Relaxed surfaces of Pt4B3 (C2/c)

Miller indices refer to the conventional cell with roughly a = 9.6 Å, b = 5.5 Å, c = 6.8 Å, beta = 90.4°. A slab's termination, or an adsorbate's site, needn't be the most stable one. Unless it was free, the lattice is the bulk crystal's, which may come from another functional.

A (10-1) slab (24 B and 32 Pt atoms), relaxed in r2SCAN:
56
Lattice="5.4427 0 0 0 11.6721 0 0 0 25.3204" pbc="T T F"
B 2.433 11.069 7.974
B 0.436 5.552 8.133
B 3.199 2.775 8.204
Pt 1.346 3.599 8.438
Pt 2.228 6.385 8.441
Pt 1.247 9.473 8.436
Pt 0.892 0.658 8.476
Pt 4.156 4.549 8.493
Pt 3.995 9.882 8.519
Pt 4.907 7.313 8.631
Pt 3.66 0.924 8.66
B 5.029 2.556 8.866
B 2.878 8.232 9.039
B 0.133 10.779 9.715
B 2.362 4.909 9.94
B 3.017 1.348 10.704
B 5.119 7.19 10.682
Pt 4.876 2.463 11.127
Pt 3.216 8.243 11.211
Pt 1.389 0.177 11.324
Pt 2.138 3.21 11.295
Pt 4.019 5.407 11.299
Pt 0.501 9.069 11.259
Pt 4.085 11.219 11.291
Pt 1.267 6.033 11.438
B 0.233 4.222 11.907
B 2.388 10.051 11.942
B 5.182 0.86 12.602
B 2.982 6.696 12.718
B 2.488 3.334 13.414
B 0.334 9.177 13.379
Pt 1.454 1.523 13.883
Pt 4.145 2.149 14.022
Pt 0.584 4.346 14.026
Pt 1.333 7.379 13.997
Pt 4.079 8.009 14.029
Pt 2.22 10.16 14.061
Pt 4.948 10.985 14.109
Pt 3.288 5.093 14.194
B 3.045 0.366 14.638
B 5.147 6.208 14.617
B 0.359 2.647 15.38
B 2.588 8.449 15.606
B 5.286 10.996 16.281
B 3.135 5 16.454
Pt 3.257 0.243 16.689
Pt 4.504 6.632 16.66
Pt 4.008 3.007 16.827
Pt 1.83 6.898 16.844
Pt 4.169 9.346 16.801
Pt 0.493 1.171 16.879
Pt 1.376 3.957 16.883
Pt 1.474 9.755 16.885
B 4.965 4.781 17.117
B 2.286 2.004 17.187
B 0.288 8.159 17.346

A (10-1) slab (24 B and 32 Pt atoms), relaxed in r2SCAN with the first 24 atoms held:
56
Lattice="5.4427 0 0 0 11.6721 0 0 0 24.5461" pbc="T T F"
B 0.261 5.296 10.659
B 2.46 11.132 10.659
Pt 0.578 0.532 11.217
Pt 1.354 3.521 11.207
Pt 2.143 6.368 11.217
Pt 1.367 9.357 11.207
Pt 3.3 1.285 11.328
Pt 4.088 4.132 11.339
Pt 4.864 7.121 11.328
Pt 4.076 9.968 11.339
B 5.181 2.356 11.886
B 2.983 8.192 11.886
B 2.411 4.783 12.66
B 0.311 10.619 12.66
B 2.983 1.373 13.435
B 5.181 7.209 13.435
Pt 4.864 2.445 13.992
Pt 4.088 5.434 13.982
Pt 3.3 8.281 13.992
Pt 4.076 11.27 13.982
Pt 1.367 0.209 14.114
Pt 2.143 3.198 14.103
Pt 1.354 6.045 14.114
Pt 0.578 9.034 14.103
B 2.352 0.979 7.446
B 0.369 6.815 7.446
B 5.011 3.398 8.073
B 3.153 9.234 8.073
Pt 4.015 1.592 8.442
Pt 3.221 4.4 8.409
Pt 4.149 7.428 8.442
Pt 4.943 10.236 8.409
Pt 1.244 2.293 8.547
Pt 0.551 5.152 8.524
Pt 1.478 8.129 8.547
Pt 2.17 10.988 8.524
B 0.247 0.418 9.067
B 2.475 6.254 9.067
B 2.983 2.935 9.902
B 5.181 8.771 9.902
B 0.268 4.264 14.7
B 2.454 10.1 14.7
B 5.191 0.836 15.465
B 2.973 6.672 15.465
B 2.394 3.273 16.454
B 0.327 9.109 16.454
Pt 1.438 1.4 16.753
Pt 4.087 2.074 16.825
Pt 0.445 4.14 16.762
Pt 1.283 7.236 16.753
Pt 4.077 7.91 16.825
Pt 2.277 9.976 16.762
Pt 3.191 5.162 16.909
Pt 4.973 10.998 16.909
B 3.078 0.2 17.052
B 5.086 6.036 17.052

A (100) slab (18 B and 24 Pt atoms), relaxed in r2SCAN with the first 14 atoms held:
42
Lattice="5.4427 0 0 0 6.7413 0 0 0 27.2904" pbc="T T F"
Pt 1.367 0.286 11.915
Pt 4.076 3.657 11.915
B 5.132 1.744 12.129
B 0.311 5.114 12.129
Pt 1.367 3.201 12.343
Pt 4.076 6.572 12.343
B 2.983 3.099 13.687
B 2.46 6.47 13.687
Pt 4.864 2.032 14.253
Pt 0.578 5.403 14.253
Pt 2.143 1.513 14.81
Pt 3.3 4.884 14.81
B 0.261 0.446 15.375
B 5.181 3.817 15.375
Pt 1.367 0.082 7.27
Pt 4.081 0.128 7.295
Pt 1.335 3.496 7.288
Pt 4.05 3.451 7.273
B 2.705 1.81 7.428
B 2.707 5.18 7.43
B 5.399 3.232 8.828
B 0.028 6.599 8.831
Pt 2.095 1.881 9.515
Pt 3.342 5.25 9.511
Pt 4.838 1.541 10
Pt 0.6 4.911 10.002
B 2.988 0.29 10.551
B 2.453 3.66 10.552
Pt 3.968 0.322 16.571
Pt 1.348 3.716 16.779
B 2.431 1.833 17.032
B 2.954 5.23 16.974
Pt 4.086 3.287 17.086
Pt 1.302 6.686 17.14
B 0.819 3.632 19.009
Pt 2.688 5.079 19.207
Pt 5.256 1.648 19.346
Pt 2.538 2.206 19.268
B 4.426 3.653 19.299
B 1.589 0.288 19.397
Pt 5.371 5.62 19.38
B 3.635 0.265 19.463

A (101) slab (24 B and 32 Pt atoms), relaxed in r2SCAN with the first 22 atoms held:
56
Lattice="5.4427 0 0 0 11.8057 0 0 0 24.9963" pbc="T T F"
Pt 3.3 0.918 10.853
Pt 1.367 3.903 10.916
Pt 4.864 6.821 10.853
Pt 1.354 9.806 10.916
Pt 4.076 3.987 11.535
Pt 4.088 9.89 11.535
Pt 0.578 1.069 11.598
Pt 2.143 6.972 11.598
B 2.46 5.022 12.399
B 0.261 10.925 12.399
B 0.311 2.966 12.597
B 2.411 8.869 12.597
B 2.46 0.91 12.796
B 0.261 6.813 12.796
Pt 0.578 4.863 13.597
Pt 2.143 10.765 13.597
Pt 4.076 1.945 13.66
Pt 4.088 7.848 13.66
Pt 1.367 2.029 14.279
Pt 3.3 5.014 14.342
Pt 1.354 7.932 14.279
Pt 4.864 10.917 14.342
B 0.677 7.025 7.636
B 3.389 4.444 7.726
Pt 5.177 3.403 8.148
Pt 2.412 8.084 8.067
Pt 5.156 8.836 8.138
B 0.708 1.477 8.248
Pt 2.5 2.654 8.2
Pt 4.381 6.138 8.217
B 4.231 1.469 8.259
Pt 1.664 5.363 8.327
B 3.4 9.995 8.251
Pt 2.391 -0.001 8.413
B 1.496 9.961 8.543
Pt 5.121 11.487 8.506
B 2.834 6.752 9.666
B 5.14 4.83 9.857
B 5.187 8.734 10.237
B 2.929 2.755 10.264
B 3.076 3.103 15.094
B 5.055 9.017 15.104
B 2.919 6.821 15.347
B 5.319 0.868 15.392
Pt 4.869 2.719 16.476
Pt 3.371 8.556 16.593
Pt 1.44 0.428 16.798
Pt 1.389 6.352 16.8
Pt 0.588 9.451 16.849
B 2.469 10.433 16.839
Pt 2.245 3.582 16.911
B 0.381 4.53 16.896
Pt 4.173 5.762 16.945
Pt 4.101 11.703 16.969
B 3.079 1.689 17.123
B 5.183 7.572 17.133
